Relaxed surfaces of In2SnO5 (C2/c)

Miller indices refer to the conventional cell with roughly a = 10.9 Å, b = 5.4 Å, c = 7.5 Å, beta = 111.5°. A slab's termination, or an adsorbate's site, needn't be the most stable one. Unless it was free, the lattice is the bulk crystal's, which may come from another functional.

A (10-1) slab (24 In, 60 O and 12 Sn atoms), relaxed in r2SCAN:
96
Lattice="10.7603 0 0 0 10.8407 0 0 0 24.9231" pbc="T T F"
O 5.426 9.097 7.345
O 0.039 4.505 7.394
O 6.6 6.263 8.05
O 6.846 0.949 8.073
O 1.473 1.801 8.063
O 1.221 7.287 8.062
In 4.846 10.808 8.246
In 10.223 2.777 8.258
O 2.865 4.718 8.534
O 8.246 8.841 8.5
O 8.184 3.44 8.624
In 4.705 5.519 8.595
In 10.083 8.031 8.565
O 2.804 10.133 8.602
O 9.891 0.741 8.833
Sn 6.288 8.139 8.848
O 4.514 1.983 8.896
Sn 0.911 5.427 8.917
Sn 1.071 0.176 9.12
Sn 6.462 2.55 9.178
O 4.45 7.359 9.42
In 2.611 8.216 9.433
In 8.082 10.733 9.45
In 2.692 2.832 9.477
In 7.987 5.35 9.454
O 9.824 6.224 9.468
O 5.85 4.35 9.908
O 0.455 9.227 9.878
O 5.986 9.92 9.927
O 0.599 3.628 9.96
O 1.668 6.473 10.7
O 7.025 7.071 10.672
O 1.661 1.089 10.819
O 7.092 1.628 10.848
O 2.878 3.646 11.508
O 8.168 4.468 11.523
O 2.799 9.058 11.482
O 8.288 9.927 11.462
In 0.692 2.775 11.931
In 6.101 5.375 11.923
In 0.713 8.153 11.861
In 6.066 10.802 11.878
O 4.201 0.81 12.123
O 9.586 1.923 12.15
O 4.221 6.168 12.147
O 9.603 7.373 12.164
Sn 7.737 8.133 12.348
Sn 2.368 0 12.462
Sn 2.368 5.42 12.462
Sn 7.758 2.708 12.575
O 5.893 3.468 12.759
O 0.515 4.672 12.777
O 5.91 8.918 12.774
O 0.535 10.03 12.8
In 9.43 0.039 13.045
In 9.395 5.466 13
In 4.044 8.066 12.992
In 4.023 2.688 13.062
O 1.936 1.783 13.441
O 7.328 6.373 13.4
O 1.858 7.195 13.415
O 7.208 0.914 13.461
O 8.404 9.213 14.076
O 3.074 9.752 14.104
O 3.067 4.367 14.223
O 8.47 3.769 14.251
O 9.51 0.921 14.996
O 4.281 1.614 15.045
O 9.646 6.491 15.015
O 4.136 7.213 14.963
In 2.043 8.008 15.446
In 7.414 0.107 15.473
In 2.125 2.625 15.491
O 0.286 3.481 15.503
O 5.672 4.617 15.455
In 7.509 5.49 15.469
Sn 9.034 8.29 15.745
Sn 3.664 10.664 15.803
Sn 3.825 5.413 16.006
O 0.222 8.858 16.027
Sn 9.208 2.702 16.075
O 5.605 10.099 16.09
O 1.931 0.708 16.322
In 0.03 5.322 16.328
O 7.312 7.401 16.299
O 7.25 2 16.423
In 5.413 2.809 16.358
O 1.871 6.122 16.389
In 10.65 0.033 16.677
In 5.273 8.064 16.665
O 8.65 9.891 16.85
O 3.515 3.554 16.861
O 8.896 4.577 16.873
O 3.262 9.04 16.86
O 4.696 6.336 17.529
O 10.07 1.744 17.578

A (10-1) slab (12 In, 30 O and 6 Sn atoms), relaxed in r2SCAN with the first 16 atoms held:
48
Lattice="5.4203 0 0 0 10.7603 0 0 0 24.0538" pbc="T T F"
O 4.385 1.776 10.698
O 3.745 7.156 10.698
O 1.787 2.914 11.567
O 0.923 8.294 11.567
In 2.696 0.667 11.775
In 0.014 6.047 11.775
O 4.608 4.213 12.219
O 3.522 9.594 12.219
Sn 0 2.368 12.462
Sn 2.71 7.748 12.462
O 0.812 0.522 12.704
O 1.898 5.902 12.704
In 2.724 4.069 13.148
In 5.406 9.449 13.148
O 3.633 1.822 13.356
O 4.497 7.202 13.356
O 0.925 0.175 7.358
O 1.785 5.555 7.358
O 3.616 1.509 8.021
O 4.514 6.89 8.021
In 0.046 4.938 8.277
In 2.664 10.318 8.277
O 0.734 2.979 8.654
O 1.976 8.359 8.654
Sn 5.381 1.093 8.883
Sn 2.75 6.473 8.883
O 3.609 4.597 9.229
O 4.522 9.977 9.229
In 2.664 2.777 9.427
In 0.046 8.157 9.427
O 1.738 0.656 9.93
O 0.972 6.036 9.93
O 1.104 2.956 14.284
O 1.607 8.337 14.284
O 3.725 4.104 15.173
O 4.406 9.484 15.173
In 2.835 1.927 15.367
In 5.295 7.307 15.367
Sn 0.129 3.548 15.932
Sn 2.582 8.928 15.932
O 2.054 0.141 16.084
O 0.657 5.522 16.084
O 4.678 1.762 16.471
O 3.453 7.142 16.471
In 2.651 5.221 16.644
In 0.059 10.601 16.644
O 1.847 3.245 16.966
O 0.863 8.625 16.966

A (31-4) slab (24 In, 60 O and 12 Sn atoms), relaxed in r2SCAN:
96
Lattice="9.806 0 0 0.1104 12.0479 0 0 0 23.8898" pbc="T T F"
O 5.954 2.215 6.51
O 5.655 5.14 6.835
O 4.34 7.591 7.231
O 0.738 0.5 7.36
O 2.728 10.022 7.392
In 2.733 0.199 7.529
O 4.871 11.549 7.483
Sn 4.958 3.512 7.634
In 6.398 6.843 7.623
O 6.552 9.062 7.621
O 3.28 2.32 7.772
In 2.874 6.338 7.844
Sn 4.628 9.54 7.763
In 6.265 0.785 7.872
O 1.196 5.014 7.912
O 8.501 7.139 7.948
O 3.771 4.777 8.929
O 1.549 7.498 8.928
O 7.87 0.547 9.123
In 1.98 3.357 9.098
In 8.1 8.868 9.136
O 9.666 10.214 9.076
Sn 0.132 0.171 9.221
O 6.01 2.674 9.199
Sn 9.834 6.144 9.185
In 1.826 9.502 9.279
O 8.293 4.812 9.488
O 0.314 2.205 9.578
In 8.156 2.791 9.625
O 2.258 11.738 9.594
O 6.114 7.169 9.748
O 4.176 9.545 9.754
O 8.885 7.38 10.612
O 5.225 0.46 10.732
O 1.329 5.143 10.674
O 6.94 9.764 10.669
O 3.318 2.842 10.859
In 7.123 5.799 10.964
In 3.612 5.168 11.101
Sn 5.376 8.492 11.135
In 3.672 11.292 11.123
Sn 5.338 2.465 11.218
In 7.278 11.738 11.185
O 5.579 4.479 11.368
O 3.779 7.215 11.373
O 9.468 12.036 11.354
O 7.378 2.136 11.45
O 1.757 9.678 11.452
O 8.557 5.303 12.439
O 4.483 9.809 12.438
O 2.35 0.225 12.516
O 0.551 2.961 12.522
O 6.578 7.451 12.536
Sn 0.791 4.975 12.671
In 8.768 7.749 12.705
In 2.518 2.271 12.789
In 2.567 8.196 12.766
Sn 0.864 10.995 12.755
In 8.813 1.641 12.926
O 2.811 4.598 13.031
O 4.801 2.296 13.216
O 0.905 6.979 13.157
O 9.105 9.723 13.221
O 7.05 0.059 13.278
O 0.015 0.27 14.142
O 2.064 9.942 14.136
In 7.78 4.649 14.264
O 5.816 5.234 14.312
O 3.982 7.749 14.295
O 7.643 2.627 14.402
In 4.414 9.985 14.611
Sn 6.102 1.295 14.705
O 0.119 4.765 14.691
Sn 5.997 7.268 14.669
In 4.149 4.083 14.792
O 8.066 6.893 14.767
O 6.38 9.273 14.814
In 7.946 10.619 14.753
O 2.359 2.662 14.961
O 4.691 11.989 14.962
O 7.435 0.301 15.942
In 3.255 1.102 16.046
O 4.933 2.426 15.978
In 9.671 6.654 16.017
O 2.85 5.119 16.117
Sn 1.612 9.947 16.127
In 9.537 0.596 16.266
Sn 1.171 3.927 16.256
O 9.493 10.425 16.269
In 3.396 7.24 16.361
O 1.369 7.938 16.407
O 5.392 6.939 16.53
O 3.511 9.465 16.498
O 1.9 11.896 16.659
O 0.475 2.299 17.055
O 0.175 5.224 17.38

A (11-2) slab (16 In, 40 O and 8 Sn atoms), relaxed in r2SCAN:
64
Lattice="6.1154 0 0 -1.1341 10.9704 0 0 0 26.6362" pbc="T T F"
O -0.059 7.668 7.311
O 1.819 9.922 7.809
O -1.119 10.867 7.857
In 4.102 0.509 8.214
O 5.143 2.486 8.158
O 2.525 2.07 8.395
Sn 0.067 9.307 8.449
O 4.511 5.44 8.572
In 0.329 6.149 8.564
Sn 3.664 3.639 8.812
In 0.687 1.461 9.125
O 1.954 4.916 9.057
In 3.263 6.964 9.329
O 4.562 8.495 9.561
O 1.315 7.734 9.704
O 4.686 0.65 10.327
O 0.121 10.614 10.277
O 0.503 2.714 10.847
O 3.789 3.624 10.858
In 4.298 9.795 11.187
In 1.696 4.337 11.287
O 0.184 5.829 11.379
O 2.939 6.306 11.35
Sn 4.945 2.026 11.798
Sn 1.295 7.562 11.799
O 2.42 9.246 11.937
In 0.939 10.722 12.235
In 4.528 5.267 12.308
O -0.388 8.626 12.301
O 3.15 1.484 12.602
O -0.048 0.563 12.769
O 5.118 3.466 13.293
O 2.351 4.408 13.344
O 1.402 7.311 13.867
O 4.32 6.39 14.034
In 2.942 2.606 14.328
O 0.608 10.218 14.336
In -0.718 8.122 14.402
O 3.916 9.598 14.699
Sn 0.059 0.312 14.837
Sn 2.525 5.848 14.838
O 4.531 1.568 15.286
O 1.17 2.044 15.258
In -0.342 3.537 15.349
In 2.038 9.049 15.449
O 3.68 4.25 15.778
O 0.851 5.159 15.789
O 2.784 7.224 16.309
O 0.099 8.23 16.359
O 0.039 0.14 16.932
O 1.773 10.349 17.075
In 4.207 0.909 17.308
In 0.667 6.412 17.511
O 5.516 2.957 17.579
Sn 3.805 4.235 17.824
In 1.025 1.725 18.072
O 2.958 2.434 18.064
O 4.945 5.804 18.241
Sn 0.153 9.537 18.187
In 3.368 7.365 18.423
O 2.327 5.388 18.479
O 1.339 7.977 18.779
O 4.517 8.923 18.828
O 1.413 0.206 19.325

A (001) slab (16 In, 40 O and 8 Sn atoms), relaxed in r2SCAN:
64
Lattice="6.1154 0 0 -1.3111 9.718 0 0 0 28.1885" pbc="T T F"
O 1.342 1.289 6.883
Sn 0.037 0.029 7.543
O 3.314 8.528 7.498
O 3.775 3.343 7.891
O -0.205 8.165 8.119
In 2.284 2.174 8.534
In 4.335 6.909 8.848
O 2.338 6.268 8.868
In 1.681 8.303 8.955
O 5.835 1.249 9.077
In 5.317 3.389 9.14
O -0.474 5.439 9.411
O 3.074 0.574 9.64
O 1.267 3.436 10.028
O 3.765 8.323 10.377
Sn 1.278 5.505 10.466
Sn 4.809 0.609 10.753
O 1.112 7.522 10.966
O 4.778 2.671 11.069
O 3.008 5.471 11.545
O 0.488 0.666 11.723
In 0.732 2.677 12.183
O 0.182 4.828 12.257
In 3.141 7.472 12.25
O 2.45 9.711 12.42
In 4.068 4.016 12.54
In 0.357 8.869 12.455
O 2.572 2.651 13.115
O 5.038 7.456 13.073
O 5.306 2.366 13.767
O 1.673 7.23 13.755
Sn 0.02 6.045 14.03
Sn 3.607 1.232 14.158
O 1.954 0.047 14.434
O 4.437 4.91 14.422
O 1.055 4.625 15.074
O 3.393 9.539 15.116
In 5.674 3.261 15.648
In 1.959 8.125 15.734
O -0.134 7.283 15.769
O 3.445 2.449 15.931
In -0.825 9.523 15.938
In 2.895 4.6 16.005
O 3.139 6.611 16.466
O 0.619 1.805 16.644
O 4.965 4.606 17.119
O 1.204 9.472 17.222
Sn 4.933 6.667 17.436
Sn 2.349 1.772 17.722
O 4.666 8.672 17.812
O 2.36 3.84 18.161
O 0.553 6.702 18.549
O 4.101 1.837 18.778
In 4.425 3.888 19.049
O 3.908 6.027 19.111
In 0.635 8.691 19.234
In 5.408 0.368 19.34
O 1.29 1.009 19.321
In 1.343 5.102 19.654
O 2.521 8.829 20.07
O -0.148 3.934 20.298
Sn 3.59 7.247 20.646
O -0.998 8.466 20.69
O 2.285 5.988 21.305
